Relaxed surfaces of Si2GeH (P-1)

Miller indices refer to the conventional cell with roughly a = 6.8 Å, b = 7.9 Å, c = 8.8 Å, alpha = 77.1°, beta = 97.4°, gamma = 73.2°. A slab's termination, or an adsorbate's site, needn't be the most stable one. Unless it was free, the lattice is the bulk crystal's, which may come from another functional.

A (110) slab (12 Ge, 12 H and 24 Si atoms), relaxed in r2SCAN:
48
Lattice="8.7795 0 0 -2.408 8.4804 0 0 0 25.3274" pbc="T T F"
H 1.571 4.711 6.714
H 6.606 4.914 6.966
Ge 3.647 0.945 7.361
Si 4.006 6.541 7.803
Si 2.266 4.862 8.029
Si 6.245 5.969 7.958
H 7.977 2.242 8.056
Ge -0.675 7.57 8.484
Si 5.686 0.097 8.644
Si 3.37 2.963 8.928
Si 7.534 1.488 9.271
Ge 0.847 5.998 9.624
Ge 5.111 4.514 9.746
Si 0.713 0.473 10.157
Si 2.522 7.444 10.574
Ge 6.874 3.185 10.842
Si 2.358 2.02 10.872
Si -0.109 4.669 11.372
Si 4.173 5.994 11.42
H -2.067 8.187 11.373
H 5.359 6.758 11.891
Ge 4.07 0.718 11.992
H -0.74 5.697 12.238
Si 1.509 3.458 12.548
Si 5.829 2.162 12.78
H 5.669 8.402 13.09
Ge 3.267 4.901 13.335
H -0.43 7.342 13.436
Si 0.756 8.105 13.908
Si 7.447 0.95 13.955
H 6.997 5.913 13.954
Ge 0.463 2.435 14.485
Si 4.979 3.599 14.456
Si 2.407 6.656 14.754
Si 6.624 5.146 15.171
Ge 2.226 1.105 15.581
Ge 4.082 8.102 15.704
Si -0.197 4.132 16.057
Si 3.967 2.656 16.399
Si 1.652 5.523 16.683
Ge 5.604 6.53 16.843
Si 5.072 0.758 17.299
H -0.64 3.377 17.271
Si -1.315 8.131 17.369
Si 0.924 7.559 17.525
Ge 3.691 4.674 17.967
H 0.732 0.705 18.362
H 5.766 0.908 18.613

A (010) slab (12 Ge, 12 H and 24 Si atoms), relaxed in r2SCAN with the first 20 atoms held:
48
Lattice="6.9084 0 0 1.2232 8.6938 0 0 0 28.0177" pbc="T T F"
Si 4.517 5.053 11.486
Si 1.243 8.251 11.46
Ge 2.253 4.604 12.112
Ge 5.696 1.454 12.296
H 5.16 5.343 12.793
Si 3.428 0.913 12.957
Si 1.32 6.584 13.096
H 6.85 6.185 13.469
Ge 2.252 2.834 13.8
Si 6.884 2.246 14.218
H 5.177 6.752 14.322
H 6.253 3.533 14.604
Si 4.546 8.039 14.708
Ge 2.27 7.451 15.126
H 4.58 4.1 15.456
Si 3.202 3.7 15.83
Si 6.778 0.678 15.968
H 6.27 4.941 16.132
Ge 4.511 0.137 16.63
Ge 2.268 5.68 16.813
H 5.807 4.147 5.958
H 1.473 1.504 6.136
Si 6.207 3.761 7.341
Si 0.736 1.827 7.394
H 1.889 5.497 7.678
Ge 5.733 0.512 7.911
Si 7.573 5.312 8.514
Si 4.678 2.482 8.693
H 3.949 6.616 8.844
Ge 2.289 2.023 9.268
Ge 6.907 7.393 9.513
Si 4.625 6.984 10.126
Si 1.038 3.814 10.25
Si 5.704 3.184 10.687
Si 2.274 0.203 10.953
Si 3.265 2.012 17.428
Si 6.906 5.21 17.453
Si 1.017 1.422 17.911
Si 5.751 7.066 18.319
Si 6.74 3.272 18.807
Si 3.446 6.516 18.763
Ge 4.404 2.683 19.415
Ge 2.491 8.542 19.763
Si 6.836 8.405 19.92
H 7.355 3.608 20.131
Si 3.335 4.662 20.136
Ge 3.79 0.845 21.078
H 3.356 4.912 21.61

A (010) slab (12 Ge, 12 H and 24 Si atoms), relaxed in r2SCAN with the first 20 atoms held:
48
Lattice="6.9084 0 0 1.2232 8.6938 0 0 0 28.0177" pbc="T T F"
Si 4.517 5.053 11.486
Si 1.243 8.251 11.46
Ge 2.253 4.604 12.112
Ge 5.696 1.454 12.296
H 5.16 5.343 12.793
Si 3.428 0.913 12.957
Si 1.32 6.584 13.096
H 6.85 6.185 13.469
Ge 2.252 2.834 13.8
Si 6.884 2.246 14.218
H 5.177 6.752 14.322
H 6.253 3.533 14.604
Si 4.546 8.039 14.708
Ge 2.27 7.451 15.126
H 4.58 4.1 15.456
Si 3.202 3.7 15.83
Si 6.778 0.678 15.968
H 6.27 4.941 16.132
Ge 4.511 0.137 16.63
Ge 2.268 5.68 16.813
H 5.795 4.149 5.963
H 1.457 1.522 6.141
Si 6.193 3.767 7.348
Si 0.722 1.831 7.404
H 1.879 5.495 7.677
Ge 5.715 0.512 7.9
Si 7.565 5.315 8.517
Si 4.665 2.485 8.696
H 3.948 6.616 8.845
Ge 2.284 2.025 9.271
Ge 6.904 7.399 9.513
Si 4.623 6.985 10.128
Si 1.034 3.818 10.253
Si 5.703 3.182 10.685
Si 2.272 0.204 10.955
Si 3.264 2.012 17.427
Si 6.906 5.208 17.453
Si 1.02 1.419 17.908
Si 5.753 7.067 18.32
Si 6.742 3.268 18.807
Si 3.445 6.514 18.759
Ge 4.408 2.682 19.413
Ge 2.491 8.539 19.762
Si 6.835 8.403 19.925
H 7.358 3.603 20.13
Si 3.381 4.677 20.158
Ge 3.783 0.841 21.073
H 3.509 4.952 21.623

A (001) slab (12 Ge, 12 H and 24 Si atoms), relaxed in r2SCAN with the first 24 atoms held:
48
Lattice="6.9084 0 0 2.2459 7.4817 0 0 0 30.5079" pbc="T T F"
Si 6.749 4.586 11.723
Ge 5.666 0.834 11.841
Ge 4.481 5.357 12.091
Si 3.399 1.605 12.21
Si 3.293 3.677 13.317
Si 4.488 7.395 13.388
Ge 7.925 4.223 13.789
Si 6.898 0.472 13.882
H 3.924 3.608 14.659
Si 6.975 2.457 15.112
Ge 7.924 6.283 15.108
H 5.597 2.914 15.412
Si 5.66 6.998 15.395
H 5.017 5.796 15.988
H 3.907 2.457 16.39
Si 3.264 1.256 16.982
H 3.327 5.34 16.966
Ge 1 1.971 17.269
Si 1.949 5.797 17.265
H 5 4.646 17.719
Si 6.688 0.299 18.496
Ge 7.907 4.031 18.589
Si 4.436 0.859 18.989
Si 5.631 4.577 19.061
H 6.884 3.673 6.906
H 1.673 0.054 7.439
Si 7.759 4.657 7.603
H 3.801 3.476 7.738
H 5.235 0.29 7.847
Si 6.855 6.6 8.533
Si 2.735 3.814 8.726
Ge 4.533 7.266 8.823
H 6.125 2.646 9.268
Ge 2.209 1.9 10.107
Si 3.251 5.673 10.057
Si 6.825 2.511 10.586
Si 7.934 6.297 10.587
Si 5.491 6.649 20.098
Ge 4.439 2.932 20.335
Ge 3.233 7.372 20.544
Si 2.113 3.594 20.713
Si 2.044 5.682 21.832
Si 1.266 1.781 22.005
Ge 6.584 6.363 22.213
Si 5.717 2.233 22.453
Si 5.222 4.447 22.612
H 2.556 5.65 23.234
Ge 3.672 1.007 23.479

A (111) slab (18 Ge, 18 H and 36 Si atoms), relaxed in r2SCAN:
72
Lattice="8.8156 0 0 -2.7636 10.2508 0 0 0 28.1011" pbc="T T F"
Si 2.151 0.462 6.944
H 5.697 8.759 6.983
H 4.43 5.096 7.418
Si 7.748 3.734 7.543
Ge 0.958 2.51 7.875
Si -1.99 8.98 7.938
H 2.762 7.903 8.138
Si 5.82 2.4 8.218
Ge 4.043 0.536 8.52
Si 4.569 4.356 8.707
Ge -1.326 6.691 8.751
Si 2.215 8.676 9.294
Si 7.802 2.047 9.444
Ge 2.422 3.679 9.516
Ge 5.791 10.023 9.887
Si 5.833 5.673 10.165
Ge 0.523 7.259 10.293
Si 3.178 1.617 10.5
H 8.008 2.784 10.712
H 6.675 4.723 10.95
Si 3.911 8.936 10.921
Si 1.497 5.213 11.107
Si 1.501 0.263 11.479
H 5.912 2.817 11.495
H 0.332 4.495 11.68
Si 4.75 6.923 11.832
Si 4.81 2.026 12.1
Si -0.418 8.445 12.228
H -0.083 2.672 12.628
Si 3.073 5.568 12.82
Ge 3.023 10.186 12.76
H -0.884 4.494 13.224
Si 0.565 1.501 13.268
Ge 6.553 7.354 13.397
Ge 3.892 3.501 13.739
Si 1.333 8.834 13.766
Si 7.369 5.304 14.335
Ge 7.574 0.386 14.362
Ge 2.149 6.783 14.704
Si 2.085 2.385 14.833
H 0.771 9.643 14.877
Ge 5.68 3.952 15.341
Si 5.63 8.57 15.281
H 2.734 1.214 15.473
Si 0.305 5.692 15.873
Si 6.656 1.861 16.001
Si 3.952 7.215 16.269
H -0.445 9.643 16.421
H 5.554 1.07 16.606
Si 1.15 3.623 16.622
Si -1.61 8.925 16.994
Si 4.792 5.201 17.18
H 2.028 9.414 17.151
H 3.458 1.103 17.389
Si -0.527 2.27 17.601
Ge -0.637 6.879 17.808
Si 2.869 8.464 17.936
Ge 2.912 4.114 18.214
Ge 0.228 0.208 18.585
Si 3.664 1.84 18.657
Si 6.487 5.462 18.807
Ge 1.212 7.446 19.35
Si 4.133 9.782 19.394
Ge 7.423 3.35 19.581
Si 5.646 1.486 19.883
H 5.941 6.235 19.964
Ge 1.693 1.377 20.226
Si 1.876 5.157 20.163
Si 3.719 0.153 20.558
H 4.272 9.042 20.683
H 3.006 5.379 21.118
Si 0.5 3.424 21.157

A (010) slab (24 Ge, 24 H and 48 Si atoms), relaxed in r2SCAN:
96
Lattice="6.9084 0 0 2.4465 17.3877 0 0 0 28.9255" pbc="T T F"
H 7.026 12.844 6.021
H 2.725 10.388 6.159
Si 1.968 10.541 7.439
Si 7.435 12.475 7.408
Ge 6.888 9.115 7.55
H 3.035 14.351 7.678
Ge 6.384 0.639 7.783
Si 8.752 14.088 8.542
H 2.553 5.606 8.587
H 4.281 6.735 8.729
Si 6.002 11.087 8.72
H 5.127 15.34 8.85
Si 4.559 1.756 8.951
Ge 1.988 1.564 9.137
Ge 3.593 10.817 9.235
Si 1.236 5.555 9.278
Ge 8.066 16.241 9.514
Ge 7.061 7.623 9.555
Si 4.793 7.039 10.094
Si 5.802 15.676 10.141
Si 0.923 3.496 10.159
Si 2.332 12.589 10.289
Si 5.545 3.077 10.647
Si 7.008 11.869 10.695
Si 3.613 8.96 10.872
Si 2.138 0.085 11.052
Si 4.492 5.063 11.384
Si 1.397 8.367 11.475
Si 5.815 13.744 11.489
Si 9.243 16.889 11.526
Ge 2.211 4.622 12.005
Ge 3.561 13.355 12.166
Ge 5.605 1.402 12.396
Ge 7.006 10.177 12.369
H 5.105 5.299 12.721
H 6.485 14.126 12.755
Si 3.307 0.911 12.938
Si 4.72 9.597 12.877
Si 1.381 6.635 13.047
Si 2.499 15.244 13.173
H 6.871 6.316 13.345
H 8.078 14.73 13.579
Ge 2.179 2.862 13.786
Ge 3.552 11.506 13.757
H 6.283 15.457 14.212
Si 6.823 2.261 14.284
H 5.245 6.728 14.293
Si 8.21 10.944 14.259
H 6.185 3.557 14.633
Si 4.607 8.023 14.642
H 7.593 12.215 14.714
Si 5.666 16.729 14.667
Ge 2.343 7.423 15.139
Ge 3.415 16.167 15.169
H 5.798 12.942 15.347
H 4.559 3.969 15.58
Si 4.469 12.428 15.752
Si 3.141 3.65 15.879
Si 6.709 0.688 16.048
Si 8.122 9.374 15.987
H 6.325 4.986 16.204
H 7.392 13.546 16.17
Ge 5.825 8.883 16.53
Ge 4.424 0.108 16.557
Ge 3.407 14.317 16.759
Ge 2.311 5.662 16.921
Si 4.634 10.783 17.4
Si 8.061 13.929 17.437
Si 3.125 1.917 17.45
Si 6.938 5.221 17.542
Si 2.383 10.199 17.874
Si 0.909 1.325 18.054
Si 6.868 15.803 18.23
Si 5.885 7.207 18.278
Si 4.636 15.084 18.637
Si 6.637 3.245 18.831
Si 3.598 6.789 18.766
Si 8.075 11.997 18.785
Ge 4.369 2.662 19.371
Ge 5.811 11.431 19.412
Si 3.285 4.73 19.647
Ge 3.375 16.855 19.691
Ge 2.534 8.72 19.788
Si 6.87 8.529 19.974
H 1.841 12.332 20.075
H 7.148 3.55 20.197
Si 7.874 16.585 20.205
H 1.968 4.679 20.338
Si 5.124 13.585 20.384
Ge 5.046 9.646 21.142
H 3.933 13.321 21.248
Ge 4.542 1.17 21.375
Si 6.441 15.197 21.518
Si 5 17.131 21.486
H 4.242 17.284 22.767
H 6.851 14.828 22.904
